Relaxed surfaces of CAl2Cd2 (R-3m)

Miller indices refer to the conventional cell with roughly a = 3.1 Å, c = 27.9 Å. A slab's termination, or an adsorbate's site, needn't be the most stable one. Unless it was free, the lattice is the bulk crystal's, which may come from another functional.

A (0001) slab (2 Al, 1 C and 2 Cd atoms), relaxed in RPBE:
5
Lattice="3.1546 0 0 -1.5773 2.7319 0 0 0 21.3927" pbc="T T F"
Cd 0 0 7.151
Al 1.577 0.911 9.644
C 0 1.821 10.696
Al 0 0 11.749
Cd 1.577 0.911 14.242

A (0001) slab with O added as an adsorbate (8 Al, 4 C, 8 Cd and 1 O atoms), relaxed in RPBE with the first 12 atoms held:
21
Lattice="6.3091 0 0 -3.1546 5.4639 0 0 0 21.3927" pbc="T T F"
Cd 0 0 5.901
Cd 3.155 0 5.901
Cd -1.577 2.732 5.901
Cd 1.577 2.732 5.901
Al 1.577 0.911 8.394
Al 4.732 0.911 8.394
Al 0 3.643 8.394
Al 3.155 3.643 8.394
C 0 1.821 9.446
C 3.155 1.821 9.446
C -1.577 4.553 9.446
C 1.577 4.553 9.446
Al -1.577 2.747 10.493
Al 1.577 2.732 10.498
Al -3.142 5.456 10.493
Al -0.013 5.456 10.492
Cd 4.728 0.908 12.835
Cd 1.573 0.97 13.009
Cd 0.049 3.609 13.009
Cd 3.096 3.609 13.019
O -1.578 4.553 14.129

A (0001) slab with O added as an adsorbate (8 Al, 4 C, 8 Cd and 1 O atoms), relaxed in RPBE with the first 12 atoms held:
21
Lattice="6.3091 0 0 -3.1546 5.4639 0 0 0 21.3927" pbc="T T F"
Cd 0 0 5.901
Cd 3.155 0 5.901
Cd -1.577 2.732 5.901
Cd 1.577 2.732 5.901
Al 1.577 0.911 8.394
Al 4.732 0.911 8.394
Al 0 3.643 8.394
Al 3.155 3.643 8.394
C 0 1.821 9.446
C 3.155 1.821 9.446
C -1.577 4.553 9.446
C 1.577 4.553 9.446
Al 0 0 10.52
Al -1.573 2.734 10.485
Al 1.573 2.734 10.485
Al 0 5.459 10.485
Cd 0 3.643 12.838
Cd 1.648 0.951 13.116
Cd 4.661 0.951 13.116
Cd 3.155 3.561 13.116
O 0 0 14.201
